Relaxed structures: Pnma NdGaO3(110) on P63mc GaN(10-10)

1 cell of NdGaO3(110) on 3 of GaN(10-10), with [001] along [0001]; the film is strained by +0.8% and −4.4% in the plane and +1.6% along its normal. The learned potential PET-MAD placed the film on the substrate, for up to three pairs of terminations. DFT then relaxed up to 6 Å on each side of the interface, with the rest of the substrate held and the rest of the film rigid, and the same atoms of each slab alone.

The interface (60 Ga, 42 N, 18 Nd and 54 O atoms), relaxed in r2SCAN+rVV10:
174
Lattice="0 5.1828 0 -9.5471 0 0 0 0 53.76" pbc="T T F"
N -6.364 3.224 7.096
N -3.182 3.224 7.096
N 0.001 3.224 7.096
Ga -6.366 5.015 7.36
Ga -3.183 5.015 7.36
Ga -0.001 5.015 7.36
Ga -7.954 2.605 7.901
Ga -4.772 2.605 7.901
Ga -1.59 2.605 7.901
N -7.957 0.658 7.974
N -4.774 0.658 7.974
N -1.592 0.658 7.974
N -7.955 3.223 9.821
N -4.773 3.223 9.821
N -1.59 3.223 9.821
Ga -7.957 5.163 9.875
Ga -4.774 5.163 9.875
Ga -1.592 5.163 9.875
N -6.367 0.646 10.739
N -3.184 0.646 10.739
N -0.002 0.646 10.739
Ga -9.546 2.606 10.729
Ga -6.364 2.606 10.729
Ga -3.181 2.606 10.729
Ga -6.365 0 12.577
Ga -3.182 0 12.577
Ga 0 0 12.577
N -6.365 3.23 12.577
N -3.182 3.23 12.577
N 0 3.23 12.577
N -7.956 0.639 13.496
N -4.774 0.639 13.496
N -1.591 0.639 13.496
Ga -7.956 2.591 13.496
Ga -4.774 2.591 13.496
Ga -1.591 2.591 13.496
Ga -7.956 0 15.333
Ga -4.774 0 15.333
Ga -1.591 0 15.333
N -7.956 3.23 15.333
N -4.774 3.23 15.333
N -1.591 3.23 15.333
N -6.365 0.639 16.252
N -3.182 0.639 16.252
N 0 0.639 16.252
Ga -6.365 2.591 16.252
Ga -3.182 2.591 16.252
Ga 0 2.591 16.252
Ga -6.365 0 18.089
Ga -3.182 0 18.089
Ga 0 0 18.089
N -6.365 3.23 18.089
N -3.182 3.23 18.089
N 0 3.23 18.089
N -7.956 0.639 19.008
N -4.774 0.639 19.008
N -1.591 0.639 19.008
Ga -7.956 2.591 19.008
Ga -4.774 2.591 19.008
Ga -1.591 2.591 19.008
Ga -1.64 0.006 20.84
N -7.95 3.227 20.835
Ga -7.948 5.177 20.829
N -4.749 3.228 20.853
N -1.623 3.237 20.851
Ga -4.738 5.181 20.85
N -6.336 0.625 21.712
N -0.026 0.652 21.662
Ga -6.349 2.57 21.727
Ga -0.013 2.596 21.717
Ga -3.186 2.598 21.83
N -3.19 0.638 21.864
Ga -0.084 0.008 23.458
Ga -6.338 5.134 23.528
N -6.36 3.191 23.564
N 0 3.236 23.552
N -3.188 3.254 23.705
Ga -3.14 0.036 23.784
N -7.967 0.546 24.244
Ga -7.957 2.416 24.334
Ga -1.552 2.583 24.521
N -4.848 0.654 24.637
N -1.507 0.677 24.622
Ga -4.809 2.6 24.561
O -8.164 2.496 26.234
O -5.13 3.372 26.227
O -1.21 3.43 26.216
Nd -8.671 4.848 26.275
Ga -5.212 0.026 26.448
Ga -0.327 2.346 27.428
O -6.778 0.104 27.538
O -4.209 1.036 27.671
Nd -2.451 4.774 27.934
Nd -6.353 2.487 28.134
O -0.141 0.622 28.168
O -8.689 3.268 28.54
O -1.886 2.575 28.577
O -4.397 3.673 28.805
Ga -3.553 2.135 29.478
Ga -8.412 4.759 29.567
O -2.672 0.551 30.156
O -5.255 1.734 30.401
O -7.965 1.097 30.541
Nd -0.58 2.088 30.472
O -7.101 3.757 30.591
O -0.323 4.405 30.76
Nd -4.956 4.653 30.841
O -2.868 3.153 31.061
Ga -6.727 2.159 31.657
Ga -1.978 4.728 31.757
O -1.112 1.096 32.514
Nd -8.446 4.842 32.672
O -3.635 5.069 32.79
O -6.246 0.708 32.893
O -8.333 2.454 32.924
O -5.61 3.245 32.908
Nd -3.411 2.212 33.095
O -1.263 3.708 33.277
Ga -0.347 2.166 34.024
Ga -5.119 4.756 34.025
O -8.976 0.623 34.771
Nd -6.832 2.118 34.955
O -4.629 1.086 35.137
O -1.907 1.879 35.125
O -3.992 3.623 35.156
O -6.605 4.445 35.261
Nd -1.794 4.672 35.379
O -9.128 3.235 35.534
Ga -3.51 2.165 36.3
Ga -8.283 4.756 36.301
O -7.436 1.096 37.064
Nd -5.224 4.842 37.223
O -0.412 5.069 37.341
O -3.024 0.708 37.444
O -5.111 2.454 37.475
O -2.388 3.245 37.459
Nd -0.189 2.212 37.646
O -7.587 3.708 37.828
Ga -6.671 2.166 38.575
Ga -1.896 4.756 38.576
O -5.753 0.623 39.322
Nd -3.609 2.118 39.506
O -1.406 1.086 39.687
O -8.232 1.879 39.676
O -0.77 3.623 39.707
O -3.382 4.445 39.812
Nd -8.119 4.672 39.929
O -5.905 3.235 40.084
Ga -0.287 2.165 40.85
Ga -5.06 4.756 40.852
O -4.191 1.114 41.659
Nd -2.016 4.834 41.818
O -9.384 0.64 41.95
O -6.681 5.034 41.943
O -8.703 3.233 41.996
Nd -6.523 2.221 42.187
O -1.836 2.468 42.157
O -4.329 3.721 42.388
Ga -8.256 4.704 43.118
Ga -3.504 2.213 43.218
O -2.656 0.673 43.98
O -7.875 1.046 44.171
O -5.164 1.913 44.246
Nd -0.459 2.018 44.256
O -7.09 3.67 44.335
O -0.267 4.341 44.277
Nd -4.963 4.717 44.568
O -2.873 3.284 44.899
Ga -1.863 4.727 45.264
Ga -6.79 2.01 45.396
O -6.199 0.465 46.339
O -0.976 0.578 46.403
Nd -8.336 4.792 46.44
O -8.217 2.516 46.494

The strained slab of Pnma NdGaO3(110) alone (18 Ga, 18 Nd and 54 O atoms), relaxed in r2SCAN+rVV10:
90
Lattice="0 5.1828 0 -9.5471 0 0 0 0 33.6" pbc="T T F"
O -8.447 1.827 6.699
O -6.202 3.732 6.832
O -0.909 3.898 6.83
Nd -8.343 4.765 6.814
Ga -0.331 2.355 7.763
Ga -5.292 4.831 7.896
O -4.204 1.054 8.19
Nd -2.203 4.832 8.528
O -6.897 0.105 8.821
O -0.12 0.684 8.851
Nd -6.651 2.376 8.899
O -1.968 2.521 8.914
O -8.759 3.309 8.979
O -4.5 3.7 9.188
Ga -3.615 2.133 9.899
Ga -8.408 4.84 10.032
O -2.73 0.609 10.692
O -5.276 1.803 10.915
Nd -0.632 2.108 10.912
O -8.021 1.145 11.143
O -7.171 3.753 11.128
O -0.375 4.418 11.232
Nd -5.028 4.692 11.358
O -2.948 3.214 11.483
Ga -6.806 2.203 12.211
Ga -2.017 4.76 12.246
O -1.168 1.133 13.013
Nd -8.502 4.879 13.172
O -3.69 5.106 13.289
O -6.302 0.745 13.392
O -8.389 2.49 13.423
O -5.666 3.282 13.407
Nd -3.467 2.249 13.594
O -1.318 3.745 13.776
Ga -0.403 2.203 14.523
Ga -5.175 4.793 14.524
O -9.031 0.66 15.27
Nd -6.887 2.155 15.454
O -4.684 1.123 15.636
O -1.963 1.915 15.624
O -4.048 3.66 15.655
O -6.66 4.482 15.76
Nd -1.85 4.709 15.878
O -9.184 3.272 16.033
Ga -3.566 2.202 16.799
Ga -8.338 4.793 16.8
O -7.492 1.133 17.564
Nd -5.279 4.879 17.723
O -0.468 5.106 17.84
O -3.079 0.745 17.943
O -5.166 2.49 17.974
O -2.443 3.282 17.958
Nd -0.244 2.249 18.145
O -7.643 3.745 18.327
Ga -6.727 2.203 19.074
Ga -1.952 4.793 19.075
O -5.809 0.66 19.821
Nd -3.665 2.155 20.005
O -1.462 1.123 20.187
O -8.287 1.915 20.175
O -0.825 3.66 20.206
O -3.438 4.482 20.311
Nd -8.174 4.709 20.429
O -5.961 3.272 20.584
Ga -0.343 2.202 21.35
Ga -5.116 4.793 21.351
O -4.246 1.151 22.158
Nd -2.071 4.871 22.317
O -9.44 0.676 22.449
O -6.737 5.071 22.442
O -8.759 3.27 22.495
Nd -6.578 2.258 22.686
O -1.892 2.505 22.656
O -4.385 3.758 22.887
Ga -8.311 4.74 23.617
Ga -3.56 2.25 23.717
O -2.711 0.71 24.48
O -7.93 1.083 24.67
O -5.219 1.95 24.745
Nd -0.514 2.055 24.755
O -7.145 3.707 24.834
O -0.323 4.378 24.776
Nd -5.019 4.754 25.067
O -2.928 3.321 25.398
Ga -1.919 4.764 25.763
Ga -6.846 2.047 25.895
O -6.254 0.502 26.838
O -1.032 0.615 26.902
Nd -8.392 4.829 26.94
O -8.273 2.553 26.993

The interface (60 Ga, 42 N, 18 Nd and 54 O atoms), relaxed in r2SCAN+rVV10:
174
Lattice="0 5.1828 0 -9.5471 0 0 0 0 53.76" pbc="T T F"
N -6.364 3.224 6.888
N -3.182 3.224 6.888
N 0.001 3.224 6.888
Ga -6.366 5.015 7.152
Ga -3.183 5.015 7.152
Ga -0.001 5.015 7.152
Ga -7.954 2.605 7.692
Ga -4.772 2.605 7.692
Ga -1.59 2.605 7.692
N -7.957 0.658 7.766
N -4.774 0.658 7.766
N -1.592 0.658 7.766
N -7.955 3.223 9.613
N -4.773 3.223 9.613
N -1.59 3.223 9.613
Ga -7.957 5.163 9.667
Ga -4.774 5.163 9.667
Ga -1.592 5.163 9.667
N -6.367 0.646 10.53
N -3.184 0.646 10.53
N -0.002 0.646 10.53
Ga -9.546 2.606 10.52
Ga -6.364 2.606 10.52
Ga -3.181 2.606 10.52
Ga -6.365 0 12.369
Ga -3.182 0 12.369
Ga 0 0 12.369
N -6.365 3.23 12.369
N -3.182 3.23 12.369
N 0 3.23 12.369
N -7.956 0.639 13.288
N -4.774 0.639 13.288
N -1.591 0.639 13.288
Ga -7.956 2.591 13.288
Ga -4.774 2.591 13.288
Ga -1.591 2.591 13.288
Ga -7.956 0 15.125
Ga -4.774 0 15.125
Ga -1.591 0 15.125
N -7.956 3.23 15.125
N -4.774 3.23 15.125
N -1.591 3.23 15.125
N -6.365 0.639 16.044
N -3.182 0.639 16.044
N 0 0.639 16.044
Ga -6.365 2.591 16.044
Ga -3.182 2.591 16.044
Ga 0 2.591 16.044
Ga -6.365 0 17.881
Ga -3.182 0 17.881
Ga 0 0 17.881
N -6.365 3.23 17.881
N -3.182 3.23 17.881
N 0 3.23 17.881
N -7.956 0.639 18.8
N -4.774 0.639 18.8
N -1.591 0.639 18.8
Ga -7.956 2.591 18.8
Ga -4.774 2.591 18.8
Ga -1.591 2.591 18.8
N -7.928 3.23 20.624
N -1.568 3.221 20.645
Ga -7.92 5.175 20.615
Ga -1.576 5.18 20.647
N -4.778 3.22 20.651
Ga -4.789 5.18 20.653
N -9.487 0.631 21.513
N -3.186 0.617 21.516
Ga -9.502 2.575 21.53
Ga -3.167 2.56 21.518
N -6.387 0.622 21.6
Ga -6.375 2.572 21.565
Ga -9.429 5.161 23.337
N -9.457 3.214 23.361
N -6.367 3.226 23.444
N -3.16 3.201 23.406
Ga -3.202 5.153 23.395
Ga -6.393 -0.001 23.511
N -1.533 0.583 24.028
Ga -4.759 2.405 24.047
Ga -1.524 2.463 24.125
N -4.78 0.594 24.249
Ga -7.934 2.579 24.405
N -7.947 0.65 24.594
O -1.215 2.775 25.965
O -8.009 3.451 26.065
Nd -1.002 5.168 26.236
O -3.12 0.848 26.563
Ga -7.287 5.05 26.787
Ga -2.511 2.432 27.311
O -8.829 0.193 27.923
O -6.354 1.187 27.851
Nd -8.713 2.55 28.111
O -1.844 4.077 28.076
O -4.03 2.804 28.335
O -6.633 3.902 28.283
Nd -4.174 5.149 28.343
O -1.446 1.55 28.61
Ga -5.707 2.523 29.179
Ga -0.986 5.101 29.425
O -9.494 3.657 30.051
Nd -7.398 5.057 30.254
O -4.669 1.367 30.391
O -7.317 2.204 30.362
O -2.602 4.855 30.442
O -5.29 3.943 30.543
Nd -2.468 2.484 30.598
O -0.197 0.993 30.839
Ga -8.92 2.541 31.584
Ga -4.158 5.132 31.581
O -8.067 4.077 32.332
Nd -5.854 2.64 32.491
O -1.042 2.867 32.609
O -5.741 0.252 32.742
O -3.018 1.044 32.727
O -3.654 3.689 32.712
Nd -0.819 0.011 32.913
O -8.218 1.506 33.096
Ga -2.527 2.554 33.844
Ga -7.302 5.147 33.843
O -6.384 3.604 34.59
Nd -4.24 5.099 34.774
O -8.862 4.859 34.944
O -1.4 1.421 34.975
O -2.036 4.067 34.955
O -4.012 2.243 35.08
Nd -8.749 2.471 35.197
O -6.536 1.034 35.352
Ga -5.691 2.554 36.12
Ga -0.918 5.146 36.118
O -4.844 4.077 36.883
Nd -2.632 2.64 37.042
O -7.367 2.867 37.16
O -2.519 0.252 37.293
O -9.343 1.044 37.278
O -0.431 3.689 37.263
Nd -7.144 0.011 37.464
O -4.995 1.506 37.647
Ga -8.851 2.554 38.395
Ga -4.079 5.147 38.394
O -3.161 3.604 39.141
Nd -1.017 5.099 39.325
O -7.725 1.421 39.526
O -8.361 4.067 39.506
O -5.639 4.859 39.495
O -0.79 2.243 39.63
Nd -5.527 2.471 39.748
O -3.313 1.034 39.903
Ga -2.468 2.554 40.671
Ga -7.242 5.146 40.669
O -1.669 4.099 41.445
Nd -8.898 2.6 41.646
O -8.81 0.226 41.849
O -4.088 2.811 41.838
O -6.719 3.675 41.81
O -6.167 1.1 41.852
Nd -4.025 0.003 41.971
O -1.752 1.49 42.152
Ga -0.9 5.154 42.885
Ga -5.738 2.535 43.121
O -0.153 3.596 43.649
Nd -7.466 5.062 44.025
O -7.394 2.26 44.109
O -5.222 4.088 44.118
O -2.496 4.888 44.109
O -4.571 1.456 44.2
Nd -2.403 2.486 44.187
O -0.186 0.995 44.439
Ga -8.984 2.678 45.163
Ga -4.153 5.12 45.171
O -8.366 4.227 46.027
O -1.074 2.615 46.214
Nd -1.038 5.099 46.409
O -3.3 5.083 46.703

The strained slab of Pnma NdGaO3(110) alone (18 Ga, 18 Nd and 54 O atoms), relaxed in r2SCAN+rVV10:
90
Lattice="0 5.1828 0 -9.5471 0 0 0 0 34.56" pbc="T T F"
O -8.051 4.957 6.799
Nd -0.759 5.032 7.064
O -0.719 2.292 7.233
O -2.947 0.7 7.465
Ga -2.365 2.278 8.279
Ga -7.148 4.986 8.301
O -1.514 3.953 8.991
Nd -8.977 2.472 9.218
O -6.004 0.778 9.336
O -3.95 2.777 9.258
O -6.849 3.444 9.311
O -8.788 0.156 9.372
Nd -3.781 5.085 9.483
O -1.652 1.363 9.82
Ga -5.564 2.398 10.31
Ga -0.842 4.981 10.547
O -9.486 3.452 11.246
Nd -7.318 4.899 11.42
O -4.459 1.311 11.576
O -7.158 2.032 11.64
O -5.194 3.862 11.582
O -2.475 4.641 11.557
Nd -2.328 2.329 11.851
O -0.127 0.84 12.01
Ga -8.786 2.369 12.742
Ga -4.05 4.986 12.705
O -7.958 3.918 13.496
Nd -5.746 2.48 13.655
O -0.934 2.708 13.773
O -5.633 0.092 13.906
O -2.91 0.884 13.89
O -3.545 3.53 13.876
Nd -0.71 5.034 14.077
O -8.109 1.346 14.259
Ga -2.418 2.395 15.007
Ga -7.193 4.987 15.006
O -6.275 3.444 15.754
Nd -4.131 4.939 15.937
O -1.291 1.262 16.138
O -1.928 3.907 16.119
O -8.754 4.7 16.107
O -3.904 2.084 16.243
Nd -8.64 2.311 16.361
O -6.427 0.874 16.516
Ga -5.582 2.395 17.283
Ga -0.809 4.986 17.282
O -4.736 3.918 18.047
Nd -2.523 2.48 18.206
O -7.258 2.708 18.323
O -9.234 0.884 18.441
O -0.323 3.53 18.427
O -2.41 0.092 18.457
Nd -7.035 5.034 18.628
O -4.886 1.346 18.81
Ga -8.743 2.395 19.558
Ga -3.971 4.987 19.557
O -3.053 3.444 20.304
Nd -0.908 4.939 20.488
O -7.616 1.262 20.689
O -8.252 3.907 20.67
O -5.531 4.7 20.658
O -0.681 2.084 20.794
Nd -5.418 2.311 20.912
O -3.205 0.874 21.067
Ga -2.359 2.395 21.834
Ga -7.134 4.986 21.833
O -1.56 3.94 22.609
Nd -8.789 2.441 22.81
O -8.701 0.066 23.013
O -6.058 0.94 23.015
O -3.979 2.652 23.001
O -6.611 3.516 22.974
Nd -3.917 5.026 23.134
O -1.643 1.331 23.315
Ga -0.792 4.994 24.049
Ga -5.63 2.376 24.285
O -0.044 3.437 24.813
Nd -7.357 4.902 25.189
O -7.286 2.101 25.273
O -5.113 3.929 25.282
O -2.387 4.729 25.273
O -4.462 1.297 25.363
Nd -2.294 2.326 25.351
O -0.077 0.835 25.603
Ga -8.876 2.518 26.327
Ga -4.044 4.961 26.334
O -8.258 4.067 27.19
O -0.966 2.455 27.377
Nd -0.929 4.939 27.572
O -3.191 4.924 27.867
